Relaxed structures: I4/mmm In(110) on Cmcm VB(010)

4 cells of In(110) on 5 of VB(010), with [1-1-1] along [10-2]; the film is strained by +1.7% and −0.2% in the plane and −1.2% along its normal. The learned potential PET-MAD placed the film on the substrate, for up to three pairs of terminations. DFT then relaxed up to 6 Å on each side of the interface, with the rest of the substrate held and the rest of the film rigid, and the same atoms of each slab alone.

The interface (B30In20V30), relaxed in r2SCAN+rVV10:
80
Lattice="-5.9104 3.0308 0 -2.9552 -6.0616 0 0 0 35.84" pbc="T T F"
V -6.65 -3.031 7.113
V -3.695 -3.031 7.113
V -6.65 0 7.113
V -3.695 0 7.113
V -0.74 0 7.113
B -5.172 -4.549 7.681
B -8.127 -1.519 7.681
B -5.172 -1.519 7.681
B -2.217 -1.519 7.681
B -5.172 1.512 7.681
B -3.695 -4.546 8.686
B -6.65 -1.515 8.686
B -3.695 -1.515 8.686
B -0.74 -1.515 8.686
B -3.695 1.516 8.686
V -8.126 -3.031 9.368
V -5.171 -3.031 9.368
V -2.216 -3.031 9.368
V -5.171 0 9.368
V -2.216 0 9.368
V -3.694 -4.546 11.006
V -6.649 -1.515 11.006
V -3.694 -1.515 11.006
V -0.739 -1.515 11.006
V -3.694 1.516 11.006
B -8.127 -3.031 11.673
B -5.172 -3.031 11.673
B -2.216 -3.031 11.673
B -5.172 0 11.673
B -2.216 0 11.673
B -6.649 -3.031 12.679
B -3.694 -3.031 12.679
B -6.649 0 12.679
B -3.694 0 12.679
B -0.739 0 12.679
V -5.171 1.516 13.349
V -5.173 -4.545 13.351
V -2.216 -4.546 13.351
V -5.172 -1.515 13.351
V -2.215 -1.516 13.351
V -6.647 -3.031 15.003
V -3.694 -3.031 15.01
V -6.651 0.001 15.003
V -3.694 0 15.005
V -0.738 0 15.005
B -5.172 -4.545 15.694
B -8.123 -1.516 15.691
B -5.174 -1.514 15.691
B -2.215 -1.516 15.694
B -5.171 1.516 15.693
B -3.697 -4.545 16.642
B -3.691 -1.516 16.642
B -0.738 -1.507 16.638
B -3.694 1.507 16.638
B -6.649 -1.515 16.675
V -8.111 -3.029 17.345
V -5.187 -0.001 17.345
V -5.184 -3.022 17.356
V -2.203 -3.039 17.356
V -2.216 0.001 17.352
In -3.556 -4.603 19.295
In -3.829 -1.454 19.295
In -6.676 1.35 19.298
In -3.662 1.685 19.296
In -2.032 -3.517 21.672
In -5.376 -2.456 21.674
In -0.659 -0.471 21.991
In -3.789 0.567 22.009
In -4.444 -4.515 24.171
In -7.399 -3 24.171
In -2.966 -1.484 24.171
In -5.921 0.031 24.171
In -2.226 -3.763 26.478
In -5.182 -2.247 26.478
In -0.749 -0.732 26.478
In -3.704 0.784 26.478
In -4.443 -4.516 28.786
In -7.398 -3.001 28.786
In -2.965 -1.485 28.786
In -5.92 0.03 28.786

The strained slab of I4/mmm In(110) alone (In20), relaxed in r2SCAN+rVV10:
20
Lattice="-5.9104 3.0308 0 -2.9552 -6.0616 0 0 0 22.4" pbc="T T F"
In -4.455 -4.562 6.443
In -7.415 -3.054 6.443
In -2.974 -1.533 6.444
In -5.935 -0.024 6.443
In -2.24 -3.789 8.805
In -5.198 -2.278 8.802
In -0.758 -0.759 8.804
In -3.716 0.751 8.803
In -4.441 -4.486 11.205
In -7.396 -2.97 11.205
In -2.964 -1.455 11.205
In -5.919 0.06 11.205
In -2.224 -3.733 13.512
In -5.179 -2.218 13.512
In -0.746 -0.703 13.512
In -3.701 0.813 13.512
In -4.44 -4.487 15.82
In -7.395 -2.972 15.82
In -2.962 -1.456 15.82
In -5.918 0.059 15.82

The interface (B30In20V30), relaxed in r2SCAN+rVV10:
80
Lattice="-5.9104 3.0308 0 -2.9552 -6.0616 0 0 0 35.84" pbc="T T F"
B -6.646 -3.033 6.995
B -3.691 -3.033 6.995
B -6.646 -0.002 6.995
B -3.691 -0.002 6.995
B -0.735 -0.002 6.995
V -5.17 -4.546 7.345
V -8.125 -1.515 7.345
V -5.17 -1.515 7.345
V -2.214 -1.515 7.345
V -5.17 1.515 7.345
V -6.649 -3.032 9.102
V -3.693 -3.032 9.102
V -6.649 -0.001 9.102
V -3.693 -0.001 9.102
V -0.738 -0.001 9.102
B -5.171 -4.548 9.724
B -8.127 -1.517 9.724
B -5.171 -1.517 9.724
B -2.216 -1.517 9.724
B -5.171 1.514 9.724
B -3.694 -4.547 10.753
B -6.649 -1.516 10.753
B -3.694 -1.516 10.753
B -0.739 -1.516 10.753
B -3.694 1.515 10.753
V -8.126 -3.031 11.427
V -5.171 -3.031 11.427
V -2.216 -3.031 11.427
V -5.171 0 11.427
V -2.216 0 11.427
V -3.699 -4.543 13.06
V -6.655 -1.512 13.061
V -3.7 -1.512 13.06
V -0.744 -1.513 13.061
V -3.7 1.519 13.06
B -8.133 -3.026 13.733
B -5.179 -3.025 13.733
B -2.223 -3.028 13.733
B -5.179 0.003 13.734
B -2.223 0.003 13.73
B -6.657 -3.025 14.771
B -3.703 -3.026 14.768
B -6.658 0.004 14.771
B -3.703 0.004 14.766
B -0.747 0.005 14.767
V -5.183 -4.542 15.405
V -2.227 -4.54 15.414
V -5.181 -1.51 15.417
V -2.224 -1.51 15.408
V -5.18 1.52 15.409
V -6.671 -3.026 17.09
V -3.713 -3.02 17.077
V -6.657 0.015 17.087
V -3.708 0.006 17.075
V -0.755 0.01 17.078
B -5.188 -4.553 17.579
B -2.238 -4.524 17.599
B -5.188 -1.514 17.608
B -2.232 -1.488 17.588
B -5.186 1.523 17.596
In -5.245 -3.088 19.595
In -8.193 -2.976 19.597
In -2.224 -2.941 19.586
In -5.136 -0.002 19.63
In -2.238 0.025 19.714
In -6.823 -1.369 21.958
In -3.837 -2.737 22.188
In -5.408 1.702 22.227
In -3.158 -5.06 24.246
In -6.113 -3.544 24.246
In -1.68 -2.029 24.246
In -4.635 -0.514 24.246
In -3.895 -2.792 26.553
In -6.851 -1.277 26.553
In -2.418 0.239 26.553
In -5.373 1.754 26.553
In -3.156 -5.061 28.861
In -6.112 -3.546 28.861
In -1.679 -2.03 28.861
In -4.634 -0.515 28.861
